Relaxed crystal structures

Y2In3Sn3 (Pmmm), relaxed in r2SCAN:
{"group": "Pmmm", "cell": {"a": 4.698, "b": 4.741, "c": 9.084}, "sites": [["Y", "2q", 0, 0, 0.253], ["In", "1e", 0, 0.5, 0], ["In", "2t", 0.5, 0.5, 0.2471], ["Sn", "1b", 0.5, 0, 0], ["Sn", "1d", 0.5, 0, 0.5], ["Sn", "1g", 0, 0.5, 0.5]]}

Y2Tl3Pb3 (Pmmm), relaxed in r2SCAN:
{"group": "Pmmm", "cell": {"a": 4.813, "b": 4.854, "c": 9.466}, "sites": [["Y", "2q", 0, 0, 0.2491], ["Tl", "1e", 0, 0.5, 0], ["Tl", "2t", 0.5, 0.5, 0.2458], ["Pb", "1b", 0.5, 0, 0], ["Pb", "1d", 0.5, 0, 0.5], ["Pb", "1g", 0, 0.5, 0.5]]}

Y2In3Pb3 (Pmmm), relaxed in r2SCAN:
{"group": "Pmmm", "cell": {"a": 4.776, "b": 4.856, "c": 9.209}, "sites": [["Y", "2q", 0, 0, 0.248], ["In", "1e", 0, 0.5, 0], ["In", "2t", 0.5, 0.5, 0.244], ["Pb", "1b", 0.5, 0, 0], ["Pb", "1d", 0.5, 0, 0.5], ["Pb", "1g", 0, 0.5, 0.5]]}

Sc2In3Pb3 (Pmmm), relaxed in r2SCAN:
{"group": "Pmmm", "cell": {"a": 4.567, "b": 4.892, "c": 8.983}, "sites": [["Sc", "2q", 0, 0, 0.2433], ["In", "1e", 0, 0.5, 0], ["In", "2t", 0.5, 0.5, 0.2432], ["Pb", "1b", 0.5, 0, 0], ["Pb", "1d", 0.5, 0, 0.5], ["Pb", "1g", 0, 0.5, 0.5]]}

Yb2Al3Sn3 (Pmmm), relaxed in r2SCAN:
{"group": "Pmmm", "cell": {"a": 4.443, "b": 4.478, "c": 8.818}, "sites": [["Yb", "2q", 0, 0, 0.2476], ["Al", "1e", 0, 0.5, 0], ["Al", "2t", 0.5, 0.5, 0.2352], ["Sn", "1b", 0.5, 0, 0], ["Sn", "1d", 0.5, 0, 0.5], ["Sn", "1g", 0, 0.5, 0.5]]}

Yb2Al3Sn3 (Cmmm), relaxed in r2SCAN:
{"group": "Cmmm", "cell": {"a": 9.144, "b": 8.711, "c": 4.403}, "sites": [["Yb", "4e", 0.25, 0.25, 0], ["Al", "2a", 0, 0, 0], ["Sn", "2b", 0.5, 0, 0], ["Sn", "4h", 0.229, 0, 0.5], ["Al", "4j", 0, 0.2421, 0.5]]}

Yb2Al3Sn3 (Pmmm), relaxed in r2SCAN:
{"group": "Pmmm", "cell": {"a": 4.405, "b": 4.344, "c": 9.134}, "sites": [["Yb", "2q", 0, 0, 0.2483], ["Sn", "2t", 0.5, 0.5, 0.2305], ["Al", "1e", 0, 0.5, 0], ["Al", "1b", 0.5, 0, 0], ["Al", "1d", 0.5, 0, 0.5], ["Sn", "1g", 0, 0.5, 0.5]]}

Yb2Al3Sn3 (Pmmm), relaxed in r2SCAN:
{"group": "Pmmm", "cell": {"a": 8.92, "b": 4.483, "c": 4.372}, "sites": [["Yb", "1a", 0, 0, 0], ["Yb", "1b", 0.5, 0, 0], ["Al", "2k", 0.2361, 0.5, 0], ["Sn", "2j", 0.2396, 0, 0.5], ["Al", "1g", 0, 0.5, 0.5], ["Sn", "1h", 0.5, 0.5, 0.5]]}

Yb2Al3Sn3 (Immm), relaxed in r2SCAN:
{"group": "Immm", "cell": {"a": 4.313, "b": 4.298, "c": 18.905}, "sites": [["Yb", "4i", 0, 0, 0.1203], ["Sn", "4i", 0, 0, 0.3639], ["Al", "4j", 0.5, 0, 0.2507], ["Al", "2b", 0, 0.5, 0.5], ["Sn", "2d", 0.5, 0, 0.5]]}

Ce2Al3Sn3 (Pmmm), relaxed in r2SCAN:
{"group": "Pmmm", "cell": {"a": 4.554, "b": 4.486, "c": 9.166}, "sites": [["Ce", "2q", 0, 0, 0.2486], ["Sn", "2t", 0.5, 0.5, 0.2294], ["Al", "1e", 0, 0.5, 0], ["Al", "1b", 0.5, 0, 0], ["Al", "1d", 0.5, 0, 0.5], ["Sn", "1g", 0, 0.5, 0.5]]}

Yb2Al3Si3 (Amm2), relaxed in r2SCAN:
{"group": "Amm2", "cell": {"a": 4.099, "b": 4.046, "c": 18.104}, "sites": [["Yb", "2a", 0, 0, 0.107], ["Yb", "2b", 0.5, 0, 0.9027], ["Si", "2a", 0, 0, 0.3396], ["Si", "2b", 0.5, 0, 0.6715], ["Al", "2a", 0, 0, 0.4738], ["Si", "2b", 0.5, 0, 0.5407], ["Al", "2a", 0, 0, 0.7548], ["Al", "2b", 0.5, 0, 0.2564]]}

Yb2Al3Sn3 (Cmmm), relaxed in r2SCAN:
{"group": "Cmmm", "cell": {"a": 8.941, "b": 8.964, "c": 4.364}, "sites": [["Yb", "4j", 0, 0.249, 0.5], ["Al", "2a", 0, 0, 0], ["Sn", "2b", 0.5, 0, 0], ["Al", "4h", 0.2387, 0, 0.5], ["Sn", "4e", 0.25, 0.25, 0]]}

Eu2Al3Sn3 (Pmmm), relaxed in r2SCAN:
{"group": "Pmmm", "cell": {"a": 4.546, "b": 4.483, "c": 9.171}, "sites": [["Eu", "2q", 0, 0, 0.2488], ["Sn", "2t", 0.5, 0.5, 0.231], ["Al", "1e", 0, 0.5, 0], ["Al", "1b", 0.5, 0, 0], ["Al", "1d", 0.5, 0, 0.5], ["Sn", "1g", 0, 0.5, 0.5]]}

Sc2In3Pb3 (P-4m2), relaxed in r2SCAN:
{"group": "P-4m2", "cell": {"a": 4.531, "c": 9.787}, "sites": [["Sc", "2g", 0, 0.5, 0.2512], ["In", "2g", 0, 0.5, 0.7402], ["Pb", "1a", 0, 0, 0], ["Pb", "1b", 0.5, 0.5, 0], ["Pb", "1c", 0.5, 0.5, 0.5], ["In", "1d", 0, 0, 0.5]]}

Yb2Ga3Pb3 (Pmmm), relaxed in r2SCAN:
{"group": "Pmmm", "cell": {"a": 4.606, "b": 4.55, "c": 9.108}, "sites": [["Yb", "2q", 0, 0, 0.2367], ["Pb", "2t", 0.5, 0.5, 0.2343], ["Ga", "1e", 0, 0.5, 0], ["Ga", "1b", 0.5, 0, 0], ["Ga", "1d", 0.5, 0, 0.5], ["Pb", "1g", 0, 0.5, 0.5]]}
